Relaxed structures: R-3m RbLaO2(0001) on I4/mmm Ca4P2O(001)

10 cells of RbLaO2(0001) on 6 of Ca4P2O(001), with [1-540] along [2-10]; the film is strained by +2.2% and −1.7% in the plane and −0.1% along its normal. The learned potential PET-MAD placed the film on the substrate, for up to three pairs of terminations. DFT then relaxed up to 6 Å on each side of the interface, with the rest of the substrate held and the rest of the film rigid, and the same atoms of each slab alone.

The interface (72 Ca, 30 La, 78 O, 36 P and 30 Rb atoms), relaxed in r2SCAN+rVV10:
246
Lattice="4.4829 8.9659 0 -8.9659 8.9659 0 0 0 56" pbc="T T F"
Ca 0.002 0.005 7.026
Ca -4.48 4.488 7.026
Ca 0.003 4.488 7.026
Ca -4.481 8.971 7.026
Ca 0.003 8.971 7.026
Ca -4.48 13.454 7.026
P -2.247 6.722 7.475
P 2.236 6.722 7.475
P -6.73 11.205 7.475
P -2.247 11.205 7.475
P 2.236 11.205 7.475
P -2.247 15.688 7.475
Ca -0.003 2.241 9.539
Ca -2.244 4.482 9.536
O -0.001 4.481 9.495
Ca 2.239 4.482 9.536
Ca -4.486 6.724 9.539
Ca -0.003 6.724 9.539
Ca -6.727 8.965 9.536
O -4.484 8.964 9.495
Ca -2.244 8.965 9.536
O -0.001 8.964 9.495
Ca 2.239 8.965 9.536
O 4.482 8.964 9.495
Ca -4.486 11.207 9.539
Ca -0.003 11.207 9.539
O -4.484 13.447 9.495
Ca -2.244 13.448 9.536
O -0.001 13.447 9.495
Ca -4.486 15.69 9.539
P -2.241 2.241 11.596
P -6.724 6.724 11.596
P -2.241 6.724 11.596
P 2.242 6.724 11.596
P -6.724 11.207 11.596
P -2.241 11.207 11.596
Ca 0 0 12.155
Ca -4.483 4.483 12.155
Ca 0 4.483 12.155
Ca -4.483 8.966 12.155
Ca 0 8.966 12.155
Ca -4.483 13.449 12.155
Ca -2.241 2.241 14.459
Ca -6.724 6.724 14.459
Ca -2.241 6.724 14.459
Ca 2.242 6.724 14.459
Ca -6.724 11.207 14.459
Ca -2.241 11.207 14.459
P 0 0 15.018
P -4.483 4.483 15.018
P 0 4.483 15.018
P -4.483 8.966 15.018
P 0 8.966 15.018
P -4.483 13.449 15.018
O -2.241 2.241 17.059
Ca 0 2.241 17.059
Ca -2.241 4.483 17.059
Ca 2.241 4.483 17.059
O -6.724 6.724 17.059
Ca -4.483 6.724 17.059
O -2.241 6.724 17.059
Ca 0 6.724 17.059
O 2.242 6.724 17.059
Ca -6.724 8.966 17.059
Ca -2.242 8.966 17.059
Ca 2.241 8.966 17.059
O -6.724 11.207 17.059
Ca -4.483 11.207 17.059
O -2.241 11.207 17.059
Ca 0 11.207 17.059
Ca -2.242 13.449 17.059
Ca -4.483 15.69 17.059
P 0 0 19.1
P -4.483 4.483 19.1
P 0 4.483 19.1
P -4.483 8.966 19.1
P 0 8.966 19.1
P -4.483 13.449 19.1
Ca -2.241 2.241 19.659
Ca -6.724 6.724 19.659
Ca -2.241 6.724 19.659
Ca 2.242 6.724 19.659
Ca -6.724 11.207 19.659
Ca -2.241 11.207 19.659
Ca 0 0 21.963
Ca -4.483 4.483 21.963
Ca 0 4.483 21.963
Ca -4.483 8.966 21.963
Ca 0 8.966 21.963
Ca -4.483 13.449 21.963
P -2.241 2.241 22.522
P -6.724 6.724 22.522
P -2.241 6.724 22.522
P 2.242 6.724 22.522
P -6.724 11.207 22.522
P -2.241 11.207 22.522
Ca 0 2.239 24.548
Ca 2.24 8.964 24.508
Ca -6.722 13.449 24.508
Ca -2.243 4.48 24.581
O 0.006 4.484 24.595
Ca -4.48 6.724 24.623
Ca -0.015 6.731 24.575
Ca -6.723 8.967 24.572
O 4.479 8.962 24.592
Ca -4.463 11.203 24.604
Ca -0.016 11.211 24.607
O -4.491 13.444 24.65
Ca -4.467 15.681 24.562
O -4.477 4.484 24.698
O -4.489 8.965 24.698
Ca -2.24 8.961 24.682
O 0.011 8.969 24.655
Ca -2.24 13.448 24.673
P -2.199 2.219 26.61
P 2.248 6.723 26.583
P -6.759 11.226 26.61
P -2.273 15.719 26.646
P -2.208 6.687 26.66
P -2.237 11.198 26.678
Ca 0.074 4.472 26.991
Ca 4.409 8.953 26.993
Ca -4.603 8.985 27.149
Ca 0.184 8.97 27.095
Ca -4.658 13.464 27.087
Ca -4.383 4.482 27.159
Rb 0.029 1.935 30.132
Rb -1.882 9.031 30.141
Rb -2.647 12.572 30.135
Rb -3.495 16.189 30.133
Rb -0.992 5.524 30.16
O -1.558 3.385 31.817
O -2.474 6.948 31.839
O 3.838 8.761 31.774
O -3.367 10.511 31.815
O -4.242 14.106 31.774
O 0.904 5.978 32
O -6.227 7.774 32.018
O 0.007 9.557 31.962
O -7.144 11.363 32.024
O -0.855 13.151 31.983
La 3.063 6.606 32.904
La 2.171 10.193 32.91
La -5.01 11.985 32.941
La -3.212 4.81 32.969
La -4.114 8.397 32.983
La 0.402 3.932 33.201
La -0.486 7.516 33.199
La -7.673 9.306 33.192
La -1.384 11.091 33.19
La -2.288 14.677 33.19
O -4.636 6.325 34.239
O 1.665 8.14 34.184
O -5.524 9.93 34.233
O 0.754 11.704 34.207
O -6.405 13.529 34.202
O -0.283 1.814 34.29
O -1.165 5.413 34.314
O -2.049 9.002 34.312
O -2.951 12.576 34.288
O -3.864 16.154 34.275
Rb -1.714 3.334 36.303
Rb 0.976 6.024 36.303
Rb -2.61 6.92 36.303
Rb -6.197 7.817 36.303
Rb 3.666 8.713 36.303
Rb 0.08 9.61 36.303
Rb -3.507 10.507 36.303
Rb -7.093 11.403 36.303
Rb -0.817 13.196 36.303
Rb -4.403 14.093 36.303
O 0.381 3.929 38.358
O -3.206 4.826 38.358
O 3.07 6.619 38.358
O -0.516 7.516 38.358
O -4.102 8.412 38.358
O -7.689 9.309 38.358
O 2.174 10.206 38.358
O -1.413 11.102 38.358
O -4.999 11.999 38.358
O -2.309 14.688 38.358
La -0.219 1.84 39.546
La -1.116 5.426 39.546
La -4.702 6.322 39.546
La 1.574 8.116 39.546
La -2.012 9.012 39.546
La -5.599 9.909 39.546
La 0.677 11.702 39.546
La -2.909 12.599 39.546
La -6.495 13.495 39.546
La -3.806 16.185 39.546
O -1.715 3.336 40.734
O 0.974 6.026 40.734
O -2.612 6.922 40.734
O -6.198 7.819 40.734
O 3.664 8.716 40.734
O 0.078 9.612 40.734
O -3.509 10.509 40.734
O -7.095 11.405 40.734
O -0.819 13.198 40.734
O -4.405 14.095 40.734
Rb 0.378 3.932 42.789
Rb -3.208 4.828 42.789
Rb 3.068 6.621 42.789
Rb -0.518 7.518 42.789
Rb -4.104 8.415 42.789
Rb -7.691 9.311 42.789
Rb 2.172 10.208 42.789
Rb -1.415 11.104 42.789
Rb -5.001 12.001 42.789
Rb -2.311 14.691 42.789
O -0.19 1.865 44.761
O -1.086 5.451 44.761
O -4.789 6.313 44.841
O 1.487 8.106 44.841
O -1.983 9.037 44.761
O -5.686 9.899 44.841
O 0.59 11.692 44.841
O -2.88 12.624 44.761
O -6.582 13.485 44.841
O -3.776 16.21 44.761
La -1.75 3.344 45.897
La -2.646 6.931 45.897
La 3.63 8.724 45.897
La -3.543 10.517 45.897
La -4.44 14.103 45.897
La 0.965 6.045 46.134
La -6.208 7.838 46.134
La 0.068 9.631 46.134
La -7.105 11.424 46.134
La -0.828 13.218 46.134
O -3.172 4.874 47.064
O 3.104 6.667 47.064
O -4.068 8.46 47.064
O 2.208 10.254 47.064
O -4.965 12.047 47.064
O 0.228 3.91 47.25
O -0.669 7.496 47.25
O -7.841 9.289 47.25
O -1.565 11.083 47.25
O -2.462 14.669 47.25
Rb -0.459 1.796 49.016
Rb -1.355 5.383 49.016
Rb -2.252 8.969 49.016
Rb -3.148 12.555 49.016
Rb -4.045 16.142 49.016

The strained slab of R-3m RbLaO2(0001) alone (30 La, 60 O and 30 Rb atoms), relaxed in r2SCAN+rVV10:
120
Lattice="4.4829 8.9659 0 -8.9659 8.9659 0 0 0 32" pbc="T T F"
Rb 0.003 1.879 6.583
Rb -0.893 5.463 6.583
Rb -1.791 9.05 6.583
Rb -2.685 12.637 6.583
Rb -3.584 16.223 6.583
O -1.551 3.37 8.246
O -2.448 6.956 8.246
O 3.828 8.75 8.246
O -3.345 10.543 8.246
O -4.241 14.129 8.246
O 0.917 5.979 8.452
O -6.256 7.773 8.451
O 0.02 9.566 8.451
O -7.153 11.359 8.451
O -0.876 13.152 8.452
La -3.212 4.814 9.397
La 3.064 6.607 9.397
La -4.109 8.401 9.397
La 2.167 10.194 9.397
La -5.005 11.987 9.396
La 0.403 3.927 9.652
La -0.493 7.513 9.651
La -7.666 9.306 9.65
La -1.39 11.1 9.651
La -2.287 14.686 9.651
O -0.275 1.82 10.749
O -1.172 5.407 10.749
O -4.618 6.344 10.662
O 1.658 8.137 10.662
O -2.069 8.993 10.749
O -5.514 9.931 10.662
O 0.762 11.724 10.662
O -2.965 12.579 10.749
O -6.411 13.517 10.663
O -3.862 16.166 10.749
Rb -1.717 3.34 12.759
Rb 0.973 6.029 12.759
Rb -2.613 6.926 12.759
Rb -6.2 7.822 12.759
Rb 3.663 8.719 12.759
Rb 0.077 9.616 12.759
Rb -3.51 10.512 12.759
Rb -7.096 11.409 12.759
Rb -0.82 13.202 12.759
Rb -4.406 14.099 12.759
O 0.378 3.935 14.814
O -3.209 4.832 14.814
O 3.067 6.625 14.814
O -0.519 7.521 14.814
O -4.105 8.418 14.814
O -7.692 9.315 14.814
O 2.171 10.211 14.814
O -1.416 11.108 14.814
O -5.002 12.004 14.814
O -2.312 14.694 14.814
La -0.222 1.845 16.002
La -1.119 5.432 16.002
La -4.705 6.328 16.002
La 1.571 8.121 16.002
La -2.015 9.018 16.002
La -5.602 9.915 16.002
La 0.674 11.708 16.002
La -2.912 12.604 16.002
La -6.498 13.501 16.002
La -3.809 16.191 16.002
O -1.718 3.342 17.19
O 0.971 6.031 17.19
O -2.615 6.928 17.19
O -6.202 7.825 17.19
O 3.661 8.721 17.19
O 0.075 9.618 17.19
O -3.512 10.514 17.19
O -7.098 11.411 17.19
O -0.822 13.204 17.19
O -4.408 14.101 17.19
Rb 0.375 3.937 19.245
Rb -3.211 4.834 19.245
Rb 3.065 6.627 19.245
Rb -0.521 7.524 19.245
Rb -4.107 8.42 19.245
Rb -7.694 9.317 19.245
Rb 2.169 10.213 19.245
Rb -1.418 11.11 19.245
Rb -5.004 12.007 19.245
Rb -2.314 14.696 19.245
O -0.193 1.871 21.216
O -1.09 5.457 21.216
O -1.986 9.043 21.216
O -2.883 12.63 21.216
O -3.779 16.216 21.216
O -4.792 6.318 21.297
O 1.484 8.112 21.297
O -5.689 9.905 21.297
O 0.587 11.698 21.297
O -6.586 13.491 21.297
La -1.753 3.35 22.352
La -2.65 6.937 22.352
La 3.627 8.73 22.352
La -3.546 10.523 22.352
La -4.443 14.109 22.352
La 0.962 6.051 22.59
La -6.211 7.844 22.59
La 0.065 9.637 22.59
La -7.108 11.43 22.59
La -0.832 13.223 22.59
O -3.175 4.88 23.52
O 3.101 6.673 23.52
O -4.071 8.466 23.52
O 2.205 10.259 23.52
O -4.968 12.052 23.52
O 0.225 3.916 23.706
O -0.672 7.502 23.706
O -7.845 9.295 23.706
O -1.569 11.088 23.706
O -2.465 14.675 23.706
Rb -0.462 1.802 25.472
Rb -1.358 5.388 25.472
Rb -2.255 8.975 25.472
Rb -3.151 12.561 25.472
Rb -4.048 16.147 25.472
